Relaxed structures: R-3 Mo3Te4(01-12) on Fm-3m Au(110)

1 cell of Mo3Te4(01-12) on 6 of Au(110), with [01-1-1] along [1-1-1]; the film is strained by +0.1% and −2.0% in the plane and +1.5% along its normal. The learned potential PET-MAD placed the film on the substrate, for up to three pairs of terminations. DFT then relaxed up to 6 Å on each side of the interface, with the rest of the substrate held and the rest of the film rigid, and the same atoms of each slab alone.

The interface (48 Au, 18 Mo and 24 Te atoms), relaxed in r2SCAN+rVV10:
90
Lattice="5.8147 4.1116 0 -5.8147 8.2232 0 0 0 40.32" pbc="T T F"
Au -1.448 2.052 7.049
Au 1.46 2.052 7.049
Au -4.355 6.164 7.049
Au -1.448 6.164 7.049
Au 1.46 6.164 7.049
Au -1.448 10.275 7.049
Au -2.903 4.108 8.308
Au 0.005 4.108 8.308
Au 2.912 4.108 8.308
Au -5.81 8.22 8.308
Au -2.903 8.219 8.308
Au 0.005 8.22 8.308
Au -1.45 2.054 9.892
Au 1.458 2.054 9.892
Au -4.357 6.166 9.892
Au -1.45 6.166 9.892
Au 1.458 6.166 9.892
Au -1.45 10.278 9.892
Au 0.002 0.001 11.306
Au -2.906 4.112 11.306
Au 0.002 4.112 11.306
Au 2.909 4.112 11.306
Au -2.906 8.224 11.306
Au 0.001 8.224 11.306
Au 1.442 10.287 12.73
Au 1.444 2.052 12.784
Au -1.431 6.173 12.761
Au 1.457 6.151 12.814
Au 4.348 6.15 12.757
Au -1.464 10.317 12.789
Au 0.025 4.098 14.214
Au -2.918 8.248 14.157
Au -0.024 8.248 14.215
Au 2.899 8.232 14.187
Au 2.861 4.095 14.298
Au 5.792 4.129 14.262
Au -4.293 6.125 15.575
Au -1.416 6.15 15.635
Au 4.311 6.22 15.553
Au -1.49 10.356 15.681
Au 1.421 2.05 15.752
Au 1.442 6.216 15.753
Au -2.788 8.15 17.004
Au -2.903 4.255 17.1
Au 0.033 8.33 17.138
Au -5.503 7.787 17.276
Te 0.398 4.325 17.61
Te 4.205 5.389 18.129
Au -1.54 10.307 18.515
Mo 1.717 6.439 18.847
Au 1.682 1.24 18.961
Mo 2.324 3.96 19.524
Te -0.721 7.591 19.718
Te -2.812 4.584 19.911
Mo 0.013 5.007 20.292
Mo 3.661 6.056 20.683
Te 0.609 2.397 21.157
Te 4.436 3.392 21.232
Mo 1.341 7.047 21.449
Mo 2.008 4.531 22.133
Te -2.955 8.307 22.633
Te -0.483 5.521 22.924
Te 0.916 9.369 23.034
Te 3.321 6.603 23.336
Mo -1.576 10.35 23.806
Mo -0.963 7.862 24.452
Te 1.901 3.346 24.757
Te 5.575 4.28 24.855
Mo -3.272 8.911 25.28
Mo 0.432 9.9 25.649
Te -2.602 6.309 26.073
Te 1.074 7.247 26.177
Mo -1.876 10.951 26.485
Mo -1.264 8.462 27.124
Te -0.367 3.996 27.544
Te -3.753 9.408 27.904
Te 3.5 5.112 27.952
Te 0.11 10.511 28.308
Mo 0.99 6.049 28.756
Mo 1.642 3.551 29.355
Te -1.348 7.264 29.733
Te 2.35 8.212 29.857
Mo -0.659 4.543 30.22
Mo 2.998 5.532 30.605
Te -0.007 1.91 31.005
Te 3.55 2.881 31.196
Mo 0.746 6.605 31.403
Mo 1.254 4.152 32.021
Te -1.121 5.218 32.861
Te 2.665 6.136 33.285

The strained slab of R-3 Mo3Te4(01-12) alone (18 Mo and 24 Te atoms), relaxed in r2SCAN+rVV10:
42
Lattice="5.8147 4.1116 0 -5.8147 8.2232 0 0 0 28.8" pbc="T T F"
Te 0.344 4.337 6.602
Te 3.985 5.446 6.903
Mo 1.631 6.435 7.836
Mo 2.261 3.944 8.448
Te -0.686 7.585 8.613
Te -2.854 4.486 8.839
Mo -0.046 4.951 9.274
Mo 3.613 5.985 9.604
Te 0.656 2.292 9.891
Te 4.315 3.309 10.105
Mo 1.257 6.991 10.466
Mo 1.946 4.466 11.082
Te -2.96 8.284 11.565
Te -0.533 5.442 11.899
Te 0.892 9.341 11.96
Te 3.319 6.543 12.242
Mo -1.593 10.334 12.741
Mo -0.98 7.845 13.387
Te 1.884 3.329 13.692
Te 5.558 4.264 13.79
Mo -3.289 8.895 14.215
Mo 0.415 9.883 14.584
Te -2.619 6.293 15.008
Te 1.057 7.231 15.112
Mo -1.893 10.935 15.42
Mo -1.281 8.446 16.059
Te -0.384 3.98 16.479
Te -3.77 9.391 16.839
Te 3.483 5.096 16.887
Te 0.093 10.495 17.242
Mo 0.973 6.033 17.691
Mo 1.625 3.535 18.29
Te -1.366 7.248 18.668
Te 2.333 8.195 18.792
Mo -0.676 4.527 19.155
Mo 2.981 5.516 19.54
Te -0.024 1.894 19.94
Te 3.533 2.865 20.131
Mo 0.729 6.588 20.337
Mo 1.237 4.136 20.956
Te -1.138 5.202 21.796
Te 2.648 6.119 22.221
